Relaxed crystal structures

Bi2(SO3)(SO4)2 (Cc), relaxed in r2SCAN:
{"group": "Cc", "cell": {"a": 17.283, "b": 6.798, "c": 8.305, "beta": 101.54}, "sites": [["Bi", "4a", 0.1498, 0.1336, 0.0526], ["Bi", "4a", 0.8488, 0.9029, 0.9486], ["S", "4a", 0.0022, 0.9234, 0.2477], ["S", "4a", 0.1844, 0.3893, 0.6905], ["S", "4a", 0.811, 0.591, 0.3139], ["O", "4a", 0.0238, 0.207, 0.8931], ["O", "4a", 0.9861, 0.8129, 0.0924], ["O", "4a", 0.0694, 0.0614, 0.2535], ["O", "4a", 0.9284, 0.9645, 0.7539], ["O", "4a", 0.1381, 0.4175, 0.1666], ["O", "4a", 0.858, 0.5907, 0.8378], ["O", "4a", 0.8496, 0.744, 0.4254], ["O", "4a", 0.198, 0.3563, 0.8799], ["O", "4a", 0.8007, 0.6542, 0.1378], ["O", "4a", 0.2284, 0.0565, 0.336], ["O", "4a", 0.7696, 0.936, 0.6774]]}

Bi2(SO4)2(S2O3) (Cc), relaxed in r2SCAN:
{"group": "Cc", "cell": {"a": 17.742, "b": 6.777, "c": 8.347, "beta": 99.33}, "sites": [["Bi", "4a", 0.152, 0.1096, 0.0526], ["Bi", "4a", 0.8516, 0.8986, 0.9629], ["S", "4a", 0.001, 0.9084, 0.2506], ["S", "4a", 0.1971, 0.4158, 0.7184], ["S", "4a", 0.8083, 0.5874, 0.3205], ["S", "4a", 0.0202, 0.2958, 0.924], ["O", "4a", 0.9851, 0.8179, 0.0878], ["O", "4a", 0.0708, 0.0342, 0.2702], ["O", "4a", 0.9319, 0.97, 0.7645], ["O", "4a", 0.1555, 0.395, 0.2029], ["O", "4a", 0.857, 0.5906, 0.8475], ["O", "4a", 0.1573, 0.2673, 0.6127], ["O", "4a", 0.8399, 0.7443, 0.4316], ["O", "4a", 0.2075, 0.3574, 0.8959], ["O", "4a", 0.8034, 0.6489, 0.1471], ["O", "4a", 0.2281, 0.042, 0.3392], ["O", "4a", 0.778, 0.9429, 0.6925]]}

S2O5 (P1), relaxed in HSEsol:
{"group": "P1", "cell": {"a": 5.513, "b": 4.075, "c": 5.277, "alpha": 87.49, "beta": 108.82, "gamma": 90.78}, "sites": [["S", "1a", 0.18, 0, 0.077], ["S", "1a", 0.7894, 0.5085, 0.8516], ["O", "1a", -0.0438, 0.2405, 0.0852], ["O", "1a", 1.0348, 0.7666, 0.8485], ["O", "1a", 0.2516, 0.829, 0.3268], ["O", "1a", 0.3548, 0.1754, 0.9789], ["O", "1a", 0.7349, 0.3681, 0.5987]]}

S3O7 (P1), relaxed in r2SCAN:
{"group": "P1", "cell": {"a": 6.038, "b": 4.162, "c": 6.966, "alpha": 82.51, "beta": 83.68, "gamma": 96.36}, "sites": [["S", "1a", 0.151, 0.004, 0.053], ["S", "1a", 0.8525, 0.4757, 0.9146], ["S", "1a", 0.4764, 0.5557, 0.4947], ["O", "1a", 0.9339, 0.2119, 0.0798], ["O", "1a", 0.0881, 0.7946, 0.8935], ["O", "1a", 0.1388, 0.814, 0.2388], ["O", "1a", 0.3421, 0.2277, 0.9686], ["O", "1a", 0.8949, 0.3767, 0.7267], ["O", "1a", 0.6032, 0.5539, 0.3075], ["O", "1a", 0.537, 0.8217, 0.5999]]}

S6O17 (P1), relaxed in r2SCAN:
{"group": "P1", "cell": {"a": 6.233, "b": 12.231, "c": 9.255, "alpha": 90.36, "beta": 110.28, "gamma": 89.83}, "sites": [["S", "1a", 0.1748, 0.3254, 0.294], ["S", "1a", 0.197, 0.6624, 0.3086], ["S", "1a", 0.192, 0.9969, 0.3102], ["S", "1a", 0.8292, 0.1585, 0.2149], ["S", "1a", 0.8409, 0.4976, 0.2165], ["S", "1a", 0.8443, 0.8288, 0.2209], ["S", "1a", 0.8397, 0.0121, 0.7186], ["S", "1a", 0.8264, 0.3438, 0.7147], ["S", "1a", 0.8325, 0.6808, 0.7147], ["S", "1a", 0.1857, 0.181, 0.8053], ["S", "1a", 0.1778, 0.5114, 0.7997], ["S", "1a", 0.1896, 0.8447, 0.8069], ["O", "1a", 1.0125, 0.0802, 0.3445], ["O", "1a", 1.0014, 0.4122, 0.3401], ["O", "1a", 1.0167, 0.7458, 0.3449], ["O", "1a", -0.0057, 0.2415, 0.1669], ["O", "1a", 0.0282, 0.5795, 0.1834], ["O", "1a", 0.0233, 0.9122, 0.1855], ["O", "1a", 0.0087, 0.2617, 0.6792], ["O", "1a", 0.0085, 0.5952, 0.6765], ["O", "1a", 0.0194, 0.9288, 0.6827], ["O", "1a", 1.0122, 0.0962, 0.8433], ["O", "1a", 0.9956, 0.4296, 0.8356], ["O", "1a", 1.0081, 0.7619, 0.841], ["O", "1a", 0.299, 0.6072, 0.4491], ["O", "1a", 0.2956, 0.9425, 0.4512], ["O", "1a", 0.7209, 0.0966, 0.0803], ["O", "1a", 0.7374, 0.4453, 0.0729], ["O", "1a", 0.7414, 0.7736, 0.0798], ["O", "1a", 0.7363, 0.0671, 0.5783], ["O", "1a", 0.7162, 0.3957, 0.5726], ["O", "1a", 0.7325, 0.7372, 0.5752], ["O", "1a", 0.2871, 0.2384, 0.9448], ["O", "1a", 0.283, 0.5656, 0.9412], ["O", "1a", 0.2923, 0.8995, 0.9482], ["O", "1a", 0.3079, 0.0513, 0.2252], ["O", "1a", 0.3137, 0.7182, 0.2254], ["O", "1a", 0.7165, 0.2149, 0.3015], ["O", "1a", 0.7232, 0.5551, 0.2989], ["O", "1a", 0.7291, 0.8838, 0.3067], ["O", "1a", 0.7162, 0.2888, 0.8026], ["O", "1a", 0.7156, 0.6263, 0.7988], ["O", "1a", 0.7255, 0.9577, 0.8045], ["O", "1a", 0.3027, 0.1272, 0.7197], ["O", "1a", 0.2908, 0.4547, 0.714], ["O", "1a", 0.3041, 0.7893, 0.7211]]}

S3O8 (P1), relaxed in HSEsol:
{"group": "P1", "cell": {"a": 6.513, "b": 12.068, "c": 10.606, "alpha": 92.56, "beta": 112.15, "gamma": 87.95}, "sites": [["S", "1a", 0.1748, 0.3254, 0.294], ["S", "1a", 0.281, 0.6526, 0.3119], ["S", "1a", 0.2706, 0.997, 0.3314], ["S", "1a", 0.8748, 0.1471, 0.2506], ["S", "1a", 0.8927, 0.511, 0.1731], ["S", "1a", 0.9441, 0.8263, 0.2308], ["S", "1a", 0.9463, 0.0191, 0.7319], ["S", "1a", 0.9445, 0.349, 0.7233], ["S", "1a", 0.944, 0.6853, 0.7332], ["S", "1a", 0.2869, 0.181, 0.8065], ["S", "1a", 0.2785, 0.5139, 0.8103], ["S", "1a", 0.2815, 0.8486, 0.8108], ["O", "1a", 0.0983, 0.0736, 0.3633], ["O", "1a", -0.003, 0.4254, 0.2969], ["O", "1a", 0.1017, 0.7403, 0.336], ["O", "1a", 1.0112, 0.2297, 0.1941], ["O", "1a", 0.1329, 0.5785, 0.1902], ["O", "1a", 0.1131, 0.9109, 0.2139], ["O", "1a", 0.1206, 0.263, 0.698], ["O", "1a", 0.1136, 0.5975, 0.7036], ["O", "1a", 0.1124, 0.9302, 0.7019], ["O", "1a", 0.1184, 0.1037, 0.8379], ["O", "1a", 1.1067, 0.4332, 0.8344], ["O", "1a", 0.1129, 0.7697, 0.8407], ["O", "1a", 0.3575, 0.5936, 0.4326], ["O", "1a", 0.384, 0.9374, 0.4489], ["O", "1a", 0.8525, 0.4521, 0.0478], ["O", "1a", 0.8497, 0.7731, 0.1022], ["O", "1a", 0.8391, 0.0705, 0.6079], ["O", "1a", 0.8448, 0.4014, 0.5993], ["O", "1a", 0.8387, 0.7369, 0.6091], ["O", "1a", 0.3946, 0.239, 0.9301], ["O", "1a", 0.3788, 0.5692, 0.9365], ["O", "1a", 0.3854, 0.9073, 0.9342], ["O", "1a", 0.3745, 0.0539, 0.26], ["O", "1a", 0.4195, 0.7102, 0.2645], ["O", "1a", 0.8023, 0.2078, 0.344], ["O", "1a", 0.8223, 0.88, 0.3006], ["O", "1a", 0.8329, 0.2967, 0.7929], ["O", "1a", 0.8389, 0.6352, 0.8082], ["O", "1a", 0.8431, 0.9714, 0.8098], ["O", "1a", 0.393, 0.12, 0.7326], ["O", "1a", 0.3896, 0.4563, 0.737], ["O", "1a", 0.3888, 0.7886, 0.737]]}

S4O11 (P1), relaxed in HSEsol:
{"group": "P1", "cell": {"a": 6.411, "b": 11.991, "c": 10.397, "alpha": 90.06, "beta": 110.22, "gamma": 90.92}, "sites": [["S", "1a", 0.1225, 0.3386, 0.2944], ["S", "1a", 0.0813, 0.6222, 0.2838], ["S", "1a", 0.1306, 0.9693, 0.3063], ["S", "1a", 0.8256, 0.1512, 0.2149], ["S", "1a", 0.7805, 0.4359, 0.2007], ["S", "1a", 0.776, 0.806, 0.2116], ["S", "1a", 0.7618, 0.9868, 0.704], ["S", "1a", 0.7613, 0.318, 0.7016], ["S", "1a", 0.7575, 0.6528, 0.7055], ["S", "1a", 0.1027, 0.1553, 0.7855], ["S", "1a", 0.0968, 0.4888, 0.7831], ["S", "1a", 0.0981, 0.8219, 0.7858], ["O", "1a", 0.9673, 0.0617, 0.3268], ["O", "1a", 0.9178, 0.7129, 0.3131], ["O", "1a", 1.0099, 0.2249, 0.1898], ["O", "1a", 0.921, 0.5502, 0.1655], ["O", "1a", 0.965, 0.8874, 0.1928], ["O", "1a", 0.9386, 0.2371, 0.6749], ["O", "1a", 0.9321, 0.5712, 0.6753], ["O", "1a", 0.9349, 0.9038, 0.6755], ["O", "1a", 0.9278, 0.071, 0.8142], ["O", "1a", 0.9216, 0.4034, 0.8113], ["O", "1a", 0.9217, 0.7376, 0.8144], ["O", "1a", 0.1454, 0.5585, 0.405], ["O", "1a", 0.2062, 0.9142, 0.4321], ["O", "1a", 0.7108, 0.0932, 0.0935], ["O", "1a", 0.6772, 0.3868, 0.0679], ["O", "1a", 0.6736, 0.7591, 0.0812], ["O", "1a", 0.6661, 0.0421, 0.5797], ["O", "1a", 0.6641, 0.3718, 0.576], ["O", "1a", 0.6573, 0.7068, 0.5807], ["O", "1a", 0.2009, 0.2123, 0.9095], ["O", "1a", 0.1968, 0.5438, 0.9085], ["O", "1a", 0.1957, 0.8785, 0.9102], ["O", "1a", 0.2648, 0.0173, 0.2393], ["O", "1a", 0.265, 0.388, 0.2293], ["O", "1a", 0.2299, 0.6791, 0.234], ["O", "1a", 0.7246, 0.2144, 0.2911], ["O", "1a", 0.6677, 0.8609, 0.2886], ["O", "1a", 0.6446, 0.2613, 0.7734], ["O", "1a", 0.6457, 0.5957, 0.78], ["O", "1a", 0.6462, 0.9315, 0.7776], ["O", "1a", 0.2158, 0.1007, 0.711], ["O", "1a", 0.2084, 0.4346, 0.7075], ["O", "1a", 0.2113, 0.7664, 0.7123]]}

S4O11 (P1), relaxed in r2SCAN:
{"group": "P1", "cell": {"a": 6.234, "b": 16.203, "c": 9.288, "alpha": 90.41, "beta": 110.24, "gamma": 90.24}, "sites": [["S", "1a", 0.1225, 0.254, 0.2944], ["S", "1a", 0.1576, 0.4806, 0.2757], ["S", "1a", 0.1428, 0.7393, 0.2912], ["S", "1a", 0.1485, 0.9927, 0.3034], ["S", "1a", 0.7831, 0.1197, 0.2033], ["S", "1a", 0.8144, 0.3479, 0.2031], ["S", "1a", 0.7978, 0.6092, 0.2093], ["S", "1a", 0.7954, 0.8657, 0.2058], ["S", "1a", 0.789, 0.7507, 0.7025], ["S", "1a", 0.8012, 0.0011, 0.7109], ["S", "1a", 0.7958, 0.2478, 0.723], ["S", "1a", 0.7826, 0.4992, 0.7001], ["S", "1a", 0.1557, 0.1262, 0.7967], ["S", "1a", 0.1405, 0.3773, 0.7965], ["S", "1a", 0.1367, 0.6249, 0.7876], ["S", "1a", 0.1458, 0.8746, 0.7954], ["O", "1a", 0.9784, 0.0538, 0.3403], ["O", "1a", 0.9641, 0.8025, 0.3282], ["O", "1a", 0.9682, 0.5497, 0.3249], ["O", "1a", 0.9703, 0.1792, 0.1688], ["O", "1a", 0.967, 0.4227, 0.1522], ["O", "1a", 0.9739, 0.6757, 0.1698], ["O", "1a", 0.9727, 0.9301, 0.1734], ["O", "1a", 0.2496, 0.4374, 0.4174], ["O", "1a", 0.2481, 0.6995, 0.4325], ["O", "1a", 0.2545, 0.9474, 0.4386], ["O", "1a", 0.2576, 0.7812, 0.2064], ["O", "1a", 0.2666, 0.0327, 0.2179], ["O", "1a", 0.6614, 0.3189, 0.0588], ["O", "1a", 0.6907, 0.5704, 0.0652], ["O", "1a", 0.6934, 0.8246, 0.064], ["O", "1a", 0.6787, 0.6518, 0.2915], ["O", "1a", 0.677, 0.9059, 0.2907], ["O", "1a", 0.2826, 0.2831, 0.2258], ["O", "1a", 0.6903, 0.1637, 0.3022], ["O", "1a", 0.7419, 0.3809, 0.3214], ["O", "1a", 0.9772, 0.1893, 0.6795], ["O", "1a", 0.965, 0.4348, 0.6685], ["O", "1a", 0.9669, 0.6875, 0.665], ["O", "1a", 0.9728, 0.9379, 0.6714], ["O", "1a", 0.9832, 0.063, 0.8364], ["O", "1a", 0.9657, 0.314, 0.8397], ["O", "1a", 0.9533, 0.5626, 0.8233], ["O", "1a", 0.9649, 0.8125, 0.8299], ["O", "1a", 0.6969, 0.0444, 0.5737], ["O", "1a", 0.6899, 0.7936, 0.5643], ["O", "1a", 0.6723, 0.2859, 0.5832], ["O", "1a", 0.684, 0.5386, 0.5579], ["O", "1a", 0.2711, 0.1667, 0.9374], ["O", "1a", 0.2423, 0.4225, 0.9335], ["O", "1a", 0.2413, 0.6659, 0.9289], ["O", "1a", 0.2498, 0.9171, 0.9352], ["O", "1a", 0.6984, 0.2035, 0.8154], ["O", "1a", 0.6643, 0.4584, 0.7836], ["O", "1a", 0.6722, 0.709, 0.7858], ["O", "1a", 0.6877, 0.9618, 0.7993], ["O", "1a", 0.2618, 0.0869, 0.7033], ["O", "1a", 0.2573, 0.3334, 0.7152], ["O", "1a", 0.249, 0.5822, 0.702], ["O", "1a", 0.2589, 0.8336, 0.7086]]}

S4O11 (P21), relaxed in r2SCAN:
{"group": "P2_1", "cell": {"a": 12.664, "b": 4.085, "c": 9.415, "beta": 107.69}, "sites": [["S", "2a", 0.104, 0.127, 0.1388], ["S", "2a", 0.5852, 1.0953, 0.0381], ["S", "2a", 0.0835, 0.5689, 0.5569], ["S", "2a", 0.585, 0.6165, 0.5363], ["O", "2a", 0.1638, 0.8406, 0.2087], ["O", "2a", 0.0974, 0.1889, 0.9855], ["O", "2a", 0.4981, 0.3452, 0.0786], ["O", "2a", 0.6354, 0.9319, 0.1736], ["O", "2a", 0.641, 0.2581, 0.9501], ["O", "2a", 0.9871, 0.3186, 0.5723], ["O", "2a", 0.1167, 0.7318, 0.6952], ["O", "2a", 0.1536, 0.4053, 0.4894], ["O", "2a", 0.4993, 0.366, 0.5795], ["O", "2a", 0.636, 0.7822, 0.671], ["O", "2a", 0.6395, 0.4524, 0.4472]]}

S4O11 (P21), relaxed in r2SCAN:
{"group": "P2_1", "cell": {"a": 6.279, "b": 4.092, "c": 18.579, "beta": 105.76}, "sites": [["S", "2a", 0.295, 0.127, 0.0383], ["S", "2a", 0.1692, 0.9096, 0.5205], ["S", "2a", 0.2118, 0.4491, 0.2734], ["S", "2a", 0.8728, -0.0531, 0.2366], ["O", "2a", 0.174, 0.8544, 0.0568], ["O", "2a", 0.3154, 0.1427, 0.9631], ["O", "2a", 0.989, 0.1601, 0.5391], ["O", "2a", 0.2579, 0.7457, 0.5887], ["O", "2a", 0.2908, 0.0728, 0.4779], ["O", "2a", 1.037, 0.1966, 0.2944], ["O", "2a", 0.0483, 0.6974, 0.2151], ["O", "2a", 0.3065, 0.6126, 0.3412], ["O", "2a", 0.7746, 0.1112, 0.1692], ["O", "2a", 0.3285, 0.288, 0.2288], ["O", "2a", 0.759, 0.7829, 0.2816]]}
